Relaxed surfaces of MgRhSi (Pnma)

Miller indices refer to the conventional cell with roughly a = 6.6 Å, b = 4.0 Å, c = 7.0 Å. A slab's termination, or an adsorbate's site, needn't be the most stable one. Unless it was free, the lattice is the bulk crystal's, which may come from another functional.

A (010) slab (8 Mg, 8 Rh and 8 Si atoms), relaxed in RPBE:
24
Lattice="6.6493 0 0 0 7.0847 0 0 0 20.4224" pbc="T T F"
Si 4.519 1.026 7.077
Si 1.194 2.516 7.077
Rh 2.262 0.461 7.308
Rh 5.586 3.081 7.308
Mg 3.219 4.709 7.308
Mg 6.543 5.918 7.308
Rh 1.078 3.984 9.071
Rh 4.402 6.643 9.071
Mg 6.626 1.298 9.234
Mg 3.301 2.245 9.234
Si 5.298 4.316 9.269
Si 1.973 6.311 9.269
Si 4.676 0.774 11.153
Si 1.351 2.768 11.153
Mg 3.348 4.84 11.188
Mg 0.023 5.787 11.188
Rh 2.247 0.441 11.351
Rh 5.571 3.101 11.351
Mg 0.106 1.167 13.114
Mg 3.43 2.376 13.114
Rh 1.063 4.003 13.114
Rh 4.388 6.624 13.114
Si 5.455 4.569 13.345
Si 2.13 6.058 13.345

A (010) slab with CO added as an adsorbate (1 C, 8 Mg, 1 O, 8 Rh and 8 Si atoms), relaxed in RPBE with the first 12 atoms held:
26
Lattice="6.6493 0 0 0 7.0847 0 0 0 20.4224" pbc="T T F"
Si 4.519 1.026 5.827
Si 1.194 2.516 5.827
Rh 2.262 0.461 6.058
Rh 5.586 3.081 6.058
Mg 3.219 4.709 6.058
Mg 6.543 5.918 6.058
Rh 1.078 3.984 7.821
Rh 4.402 6.643 7.821
Mg 6.626 1.298 7.984
Mg 3.301 2.245 7.984
Si 5.298 4.316 8.019
Si 1.973 6.311 8.019
Si 4.696 0.782 9.917
Si 1.372 2.711 9.908
Mg 3.333 4.802 9.939
Mg 0.022 5.803 9.921
Rh 2.308 0.36 10.13
Rh 5.583 3.103 10.051
Rh 1.025 3.994 11.833
Mg 0.131 1.171 11.851
Mg 3.408 2.372 11.882
Si 5.409 4.553 12.006
Si 2.159 5.989 12.12
Rh 4.412 6.732 12.081
C 4.985 0.114 13.831
O 5.276 0.285 14.949
